Relaxed structures: Pnma Ca2Si(100) on P42/mnm TiO2(100)

1 cell of Ca2Si(100) on 3 of TiO2(100), with [010] along [010]; the film is strained by −1.4% and −4.6% in the plane and +2.3% along its normal. The learned potential PET-MAD placed the film on the substrate, for up to three pairs of terminations. DFT then relaxed up to 6 Å on each side of the interface, with the rest of the substrate held and the rest of the film rigid, and the same atoms of each slab alone.

The interface (24 Ca, 48 O, 12 Si and 24 Ti atoms), relaxed in r2SCAN+rVV10:
108
Lattice="0 4.5875 0 -8.8722 0 0 0 0 56" pbc="T T F"
O -5.917 1.715 6.874
O -2.959 1.715 6.874
O -0.002 1.715 6.874
Ti -7.397 2.211 7.849
Ti -4.44 2.211 7.849
Ti -1.482 2.211 7.849
O -8.87 3.413 8.631
O -5.912 3.413 8.631
O -2.955 3.413 8.631
O -7.392 1.005 9.218
O -4.435 1.005 9.218
O -1.478 1.005 9.218
Ti -5.925 4.555 10.091
Ti -2.967 4.555 10.091
Ti -0.01 4.555 10.091
O -7.394 3.74 10.986
O -4.437 3.74 10.986
O -1.479 3.74 10.986
O -5.914 1.45 11.5
O -2.957 1.45 11.5
O 0.001 1.45 11.5
Ti -7.394 2.294 12.404
Ti -4.436 2.294 12.404
Ti -1.479 2.294 12.404
O -5.915 3.192 13.303
O -2.957 3.192 13.303
O 0 3.192 13.303
O -7.394 0.898 13.8
O -4.436 0.898 13.8
O -1.479 0.898 13.8
Ti -5.915 0 14.698
Ti -2.957 0 14.698
Ti 0 0 14.698
O -7.394 3.689 15.596
O -4.436 3.689 15.596
O -1.479 3.689 15.596
O -5.915 1.396 16.094
O -2.957 1.396 16.094
O 0 1.396 16.094
Ti -7.394 2.294 16.992
Ti -4.436 2.294 16.992
Ti -1.479 2.294 16.992
O -5.915 3.192 17.89
O -2.957 3.192 17.89
O 0 3.192 17.89
O -7.394 0.898 18.388
O -4.436 0.898 18.388
O -1.479 0.898 18.388
Ti -5.915 0 19.286
Ti -2.957 0 19.286
Ti 0 0 19.286
O -7.396 3.703 20.212
O -4.436 3.696 20.201
O -1.477 3.705 20.216
O -5.918 1.381 20.742
O -2.952 1.389 20.735
O -0.004 1.408 20.723
Ti -4.429 2.299 21.525
Ti -7.409 2.298 21.561
Ti -1.471 2.294 21.592
O -5.91 3.297 22.488
O -2.966 3.296 22.51
O -8.87 3.294 22.569
O -7.417 1.086 23.095
O -4.427 1.113 23.102
O -1.465 1.076 23.113
Ti -5.909 0.015 23.714
Ti -2.98 4.564 23.784
Ti 0 4.524 23.889
O -4.449 4.01 24.924
O -1.537 4.035 24.936
O -7.314 4.055 24.911
Ca -6.008 3.529 26.686
Ca -2.541 3.569 26.914
Si -4.375 1.272 28.183
Si -8.862 3.525 28.557
Ca -7.172 1.241 29.125
Ca -1.852 1.253 29.909
Ca -4.82 3.553 30.349
Ca -8.441 3.542 31.487
Si -6.79 1.248 32.204
Si -2.37 3.548 32.255
Ca -3.995 1.251 32.974
Ca -0.482 1.255 33.975
Ca -6.208 3.543 34.321
Ca -2.695 3.548 35.319
Si -4.313 1.246 36.04
Si -8.751 3.542 36.139
Ca -7.129 1.254 36.856
Ca -1.77 1.25 37.855
Ca -4.919 3.547 38.202
Ca -8.429 3.545 39.202
Si -6.809 1.256 39.925
Si -2.37 3.548 40.02
Ca -3.995 1.251 40.74
Ca -0.482 1.255 41.741
Ca -6.208 3.543 42.086
Ca -2.695 3.548 43.084
Si -4.313 1.246 43.806
Si -8.751 3.542 43.905
Ca -7.112 1.248 44.586
Ca -1.764 1.249 45.635
Ca -4.885 3.542 46.059
Ca -8.299 3.541 46.895
Si -6.742 1.246 47.559
Si -2.257 3.541 48.023
Ca -4.133 1.247 48.769
Ca -0.523 1.248 49.147

The strained slab of Pnma Ca2Si(100) alone (24 Ca and 12 Si atoms), relaxed in r2SCAN+rVV10:
36
Lattice="0 4.5875 0 -8.8722 0 0 0 0 35.84" pbc="T T F"
Ca -6.176 3.539 6.796
Ca -2.549 3.539 7.141
Si -4.437 1.246 7.92
Si -8.83 3.54 8.392
Ca -7.269 1.246 9.035
Ca -1.827 1.246 9.857
Ca -4.929 3.54 10.322
Ca -8.474 3.54 11.346
Si -6.8 1.246 12.057
Si -2.396 3.542 12.133
Ca -4.021 1.246 12.852
Ca -0.508 1.249 13.853
Ca -6.234 3.537 14.199
Ca -2.72 3.543 15.197
Si -4.339 1.24 15.918
Si -8.776 3.537 16.017
Ca -7.155 1.249 16.734
Ca -1.795 1.244 17.733
Ca -4.945 3.542 18.08
Ca -8.455 3.54 19.08
Si -6.835 1.25 19.803
Si -2.396 3.542 19.898
Ca -4.021 1.246 20.618
Ca -0.508 1.249 21.619
Ca -6.234 3.537 21.964
Ca -2.72 3.543 22.962
Si -4.339 1.24 23.684
Si -8.776 3.537 23.783
Ca -7.138 1.242 24.464
Ca -1.79 1.244 25.513
Ca -4.911 3.536 25.937
Ca -8.325 3.536 26.773
Si -6.768 1.24 27.437
Si -2.283 3.535 27.901
Ca -4.159 1.241 28.647
Ca -0.549 1.243 29.025
